Relaxed structures from a DFT study of CoCp(CO)2 adsorbed on bare Si0.5Ge0.5(100), with buckled dimers (p(2×2))

They can include metastable forms and reference structures, such as a clean host or a free molecule. Learned potentials proposed many of the starting structures, and made any amorphous part.

A slab (C7CoGe28H21O2Si28), relaxed in r2SCAN+rVV10 with the first 32 atoms held:
87
Lattice="11.0667 0 0 0 11.0667 0 0 0 31" pbc="T T F"
H 3.598 0.842 5.015
H 9.121 0.841 5.006
H 4.704 1.916 5.021
H 10.257 1.954 5.036
H 0.807 3.582 5.037
H 6.372 3.599 5.017
H 1.93 4.685 5.029
H 7.483 4.721 5.046
H 9.133 6.326 5.044
H 3.584 6.371 5
H 4.724 7.489 5.036
H 10.237 7.505 5.044
H 0.831 9.102 5.049
H 6.342 9.119 5.042
H 1.928 10.234 5.017
H 7.467 10.225 5.018
Ge 2.767 0 5.959
Ge 8.3 0 5.959
Si 0 2.767 5.959
Ge 5.533 2.767 5.959
Ge 2.767 5.533 5.959
Si 8.3 5.533 5.959
Si 0 8.3 5.959
Si 5.533 8.3 5.959
Si 1.383 1.383 7.343
Ge 6.917 1.383 7.343
Si 4.15 4.15 7.343
Ge 9.683 4.15 7.343
Si 1.383 6.917 7.343
Si 6.917 6.917 7.343
Ge 4.15 9.683 7.343
Ge 9.683 9.683 7.343
Si 5.53 0.007 8.723
Si 2.718 2.826 8.677
Si 0.067 5.516 8.696
Ge 5.545 5.516 8.718
Ge 2.753 8.26 8.748
Si 8.243 8.33 8.683
Ge 0.008 0.017 8.772
Ge 8.351 2.708 8.779
Ge 9.637 6.883 9.936
Ge 4.08 1.401 10.01
Si 6.914 4.086 10.039
Si 1.38 9.649 10.094
Si 9.748 1.385 10.231
Si 1.389 4.161 10.151
Ge 4.181 6.912 10.21
Ge 6.903 9.714 10.168
Si 8.278 5.49 11.264
Ge 5.477 2.802 11.449
Ge 10.969 8.276 11.434
Si 2.739 11.036 11.386
Si 0.069 2.768 11.557
Si 5.526 8.344 11.597
Ge 8.325 0.049 11.659
Ge 2.8 5.486 11.658
Si 6.994 6.833 12.657
Ge 9.625 4.194 12.806
Si 1.54 1.412 12.874
Si 4.093 9.786 12.858
Ge 7.008 1.621 13.049
Ge 1.547 7.122 13.02
Si 9.677 9.633 13.005
Ge 4.23 4.093 13.117
Si 4.897 0.77 13.64
Si 10.53 6.234 13.559
Si 0.72 10.444 13.628
Si 6.223 5.148 14.081
Ge 8.684 7.703 14.12
Ge 3.188 2.272 14.537
Ge 2.44 8.931 14.503
Ge 7.981 3.386 14.568
C 6.123 6.253 15.727
O 6.199 9.707 15.792
C 6.821 8.754 15.967
H 9.667 5.212 16.322
Co 7.759 7.358 16.267
O 5.162 6.304 16.428
H 10.594 7.733 16.687
C 9.207 5.985 16.92
C 9.704 7.313 17.13
H 7.42 4.94 17.744
C 8.026 5.831 17.694
C 8.812 7.975 17.999
C 7.757 7.067 18.336
H 8.89 9.001 18.323
H 6.909 7.281 18.967

A slab (C7CoGe28H21O2Si28), relaxed in r2SCAN+rVV10 with the first 32 atoms held:
87
Lattice="11.0667 0 0 0 11.0667 0 0 0 31" pbc="T T F"
H 3.598 0.842 5.015
H 9.121 0.841 5.006
H 4.704 1.916 5.021
H 10.257 1.954 5.036
H 0.807 3.582 5.037
H 6.372 3.599 5.017
H 1.93 4.685 5.029
H 7.483 4.721 5.046
H 9.133 6.326 5.044
H 3.584 6.371 5
H 4.724 7.489 5.036
H 10.237 7.505 5.044
H 0.831 9.102 5.049
H 6.342 9.119 5.042
H 1.928 10.234 5.017
H 7.467 10.225 5.018
Ge 2.767 0 5.959
Ge 8.3 0 5.959
Si 0 2.767 5.959
Ge 5.533 2.767 5.959
Ge 2.767 5.533 5.959
Si 8.3 5.533 5.959
Si 0 8.3 5.959
Si 5.533 8.3 5.959
Si 1.383 1.383 7.343
Ge 6.917 1.383 7.343
Si 4.15 4.15 7.343
Ge 9.683 4.15 7.343
Si 1.383 6.917 7.343
Si 6.917 6.917 7.343
Ge 4.15 9.683 7.343
Ge 9.683 9.683 7.343
Si 5.53 0.008 8.722
Si 2.718 2.826 8.677
Si 0.067 5.517 8.696
Ge 5.545 5.516 8.718
Ge 2.752 8.26 8.749
Si 8.242 8.331 8.683
Ge 0.007 0.018 8.771
Ge 8.351 2.709 8.779
Ge 9.638 6.885 9.936
Ge 4.082 1.402 10.01
Si 6.915 4.088 10.039
Si 1.381 9.651 10.094
Si 9.748 1.387 10.231
Si 1.389 4.162 10.151
Ge 4.181 6.913 10.21
Ge 6.903 9.716 10.168
Si 8.279 5.492 11.264
Ge 5.479 2.804 11.449
Ge 10.97 8.279 11.434
Si 2.74 11.038 11.385
Si 0.069 2.77 11.557
Si 5.527 8.346 11.597
Ge 8.325 0.051 11.66
Ge 2.8 5.487 11.657
Si 6.995 6.835 12.657
Ge 9.625 4.196 12.807
Si 1.54 1.413 12.873
Si 4.093 9.788 12.858
Ge 7.008 1.623 13.05
Ge 1.546 7.123 13.02
Si 9.676 9.634 13.006
Ge 4.229 4.095 13.116
Si 4.896 0.773 13.64
Si 10.531 6.235 13.562
Si 0.72 10.445 13.627
Si 6.222 5.15 14.079
Ge 8.683 7.705 14.122
Ge 3.188 2.275 14.536
Ge 2.44 8.932 14.502
Ge 7.981 3.388 14.57
C 6.115 6.264 15.719
O 6.206 9.726 15.781
C 6.82 8.768 15.957
H 9.69 5.252 16.334
Co 7.748 7.367 16.266
O 5.149 6.321 16.413
H 10.57 7.783 16.742
C 9.206 6.011 16.931
C 9.678 7.343 17.164
H 7.423 4.928 17.711
C 8.014 5.83 17.681
C 8.76 7.982 18.023
C 7.713 7.055 18.33
H 8.813 9.007 18.357
H 6.849 7.249 18.945

A slab (C7CoGe28H21O2Si28), relaxed in r2SCAN+rVV10 with the first 32 atoms held:
87
Lattice="11.0667 0 0 0 11.0667 0 0 0 31" pbc="T T F"
H 3.598 0.842 5.015
H 9.121 0.841 5.006
H 4.704 1.916 5.021
H 10.257 1.954 5.036
H 0.807 3.582 5.037
H 6.372 3.599 5.017
H 1.93 4.685 5.029
H 7.483 4.721 5.046
H 9.133 6.326 5.044
H 3.584 6.371 5
H 4.724 7.489 5.036
H 10.237 7.505 5.044
H 0.831 9.102 5.049
H 6.342 9.119 5.042
H 1.928 10.234 5.017
H 7.467 10.225 5.018
Ge 2.767 0 5.959
Ge 8.3 0 5.959
Si 0 2.767 5.959
Ge 5.533 2.767 5.959
Ge 2.767 5.533 5.959
Si 8.3 5.533 5.959
Si 0 8.3 5.959
Si 5.533 8.3 5.959
Si 1.383 1.383 7.343
Ge 6.917 1.383 7.343
Si 4.15 4.15 7.343
Ge 9.683 4.15 7.343
Si 1.383 6.917 7.343
Si 6.917 6.917 7.343
Ge 4.15 9.683 7.343
Ge 9.683 9.683 7.343
Si 2.716 2.822 8.673
Si 0.042 5.525 8.704
Ge 5.539 5.524 8.725
Ge 2.774 8.254 8.743
Si 8.246 8.314 8.686
Si 5.539 11.058 8.711
Ge 0.009 0.032 8.764
Ge 8.341 2.73 8.788
Ge 4.101 1.395 9.984
Ge 9.637 6.902 9.989
Si 1.416 9.676 10.049
Si 6.944 4.149 10.063
Si 1.365 4.153 10.133
Si 9.733 1.395 10.227
Ge 4.18 6.902 10.242
Ge 6.883 9.673 10.157
Ge 5.504 2.8 11.388
Si 8.243 5.561 11.377
Ge 11.053 8.316 11.387
Si 2.762 11.053 11.363
Si 0.055 2.77 11.564
Ge 2.731 5.484 11.645
Si 5.545 8.313 11.649
Ge 8.355 11.037 11.604
Si 1.503 1.359 12.845
Ge 9.657 4.235 12.849
Ge 6.902 1.429 12.939
Si 7.03 6.918 12.88
Si 4.022 9.697 12.861
Ge 4.14 4.012 13.021
Ge 1.429 7.075 13.018
Si 9.664 9.543 12.965
Si 4.769 0.676 13.63
Si 0.66 10.39 13.604
Si 10.362 6.351 13.699
Si 6.068 5.076 14.015
Ge 7.76 3.368 14.171
Ge 3.122 2.242 14.504
Ge 8.65 7.904 14.477
Ge 2.366 8.864 14.506
H 6.487 1.026 15.966
C 6.254 5.144 15.985
Co 7.473 3.657 16.517
C 8.867 4.643 16.479
O 9.855 5.239 16.503
C 6.718 1.71 16.768
O 5.759 5.902 16.753
H 4.801 2.831 17.02
H 8.838 1.203 17.253
C 5.823 2.667 17.327
C 7.958 1.791 17.458
C 6.525 3.369 18.346
C 7.837 2.823 18.425
H 6.141 4.192 18.927
H 8.621 3.167 19.082

A slab (C7CoGe28H21O2Si28), relaxed in r2SCAN+rVV10 with the first 32 atoms held:
87
Lattice="11.0667 0 0 0 11.0667 0 0 0 31" pbc="T T F"
H 3.598 0.842 5.015
H 9.121 0.841 5.006
H 4.704 1.916 5.021
H 10.257 1.954 5.036
H 0.807 3.582 5.037
H 6.372 3.599 5.017
H 1.93 4.685 5.029
H 7.483 4.721 5.046
H 9.133 6.326 5.044
H 3.584 6.371 5
H 4.724 7.489 5.036
H 10.237 7.505 5.044
H 0.831 9.102 5.049
H 6.342 9.119 5.042
H 1.928 10.234 5.017
H 7.467 10.225 5.018
Ge 2.767 0 5.959
Ge 8.3 0 5.959
Si 0 2.767 5.959
Ge 5.533 2.767 5.959
Ge 2.767 5.533 5.959
Si 8.3 5.533 5.959
Si 0 8.3 5.959
Si 5.533 8.3 5.959
Si 1.383 1.383 7.343
Ge 6.917 1.383 7.343
Si 4.15 4.15 7.343
Ge 9.683 4.15 7.343
Si 1.383 6.917 7.343
Si 6.917 6.917 7.343
Ge 4.15 9.683 7.343
Ge 9.683 9.683 7.343
Si 2.726 2.819 8.671
Si 0.035 5.528 8.703
Ge 5.54 5.521 8.729
Ge 2.776 8.252 8.74
Si 8.244 8.323 8.687
Si 5.542 11.054 8.714
Ge 0.004 0.031 8.764
Ge 8.336 2.731 8.786
Ge 4.112 1.392 9.988
Ge 9.623 6.905 9.987
Si 1.414 9.672 10.042
Si 6.937 4.137 10.071
Si 1.369 4.154 10.115
Si 9.719 1.39 10.226
Ge 4.186 6.91 10.243
Ge 6.884 9.677 10.175
Si 2.76 11.048 11.348
Ge 5.513 2.783 11.419
Si 8.223 5.57 11.373
Ge 11.05 8.315 11.382
Si 0.06 2.764 11.529
Ge 2.733 5.484 11.624
Ge 8.346 11.049 11.639
Si 5.551 8.312 11.669
Si 1.486 1.349 12.812
Ge 9.701 4.266 12.79
Si 6.99 6.869 12.915
Si 4.04 9.736 12.856
Ge 6.916 1.444 13.038
Ge 4.125 4.014 13.005
Ge 1.458 7.086 13.007
Si 9.664 9.534 12.97
Si 0.655 10.388 13.602
Si 4.756 0.721 13.674
Si 10.395 6.351 13.669
Ge 7.8 3.486 14.14
Si 5.971 5.08 14.119
Ge 8.67 7.865 14.45
Ge 3.056 2.267 14.482
Ge 2.382 8.885 14.491
H 5.69 7.667 15.663
C 7.903 4.258 16.113
Co 6.116 4.936 16.45
H 3.553 6.266 16.519
C 5.672 6.981 16.497
C 5.66 3.277 16.569
O 8.891 4.432 16.74
O 5.45 2.168 16.776
C 4.534 6.264 16.968
H 7.776 7.058 17.236
C 6.771 6.686 17.356
C 4.939 5.528 18.11
C 6.32 5.783 18.353
H 4.313 4.852 18.674
H 6.922 5.353 19.137
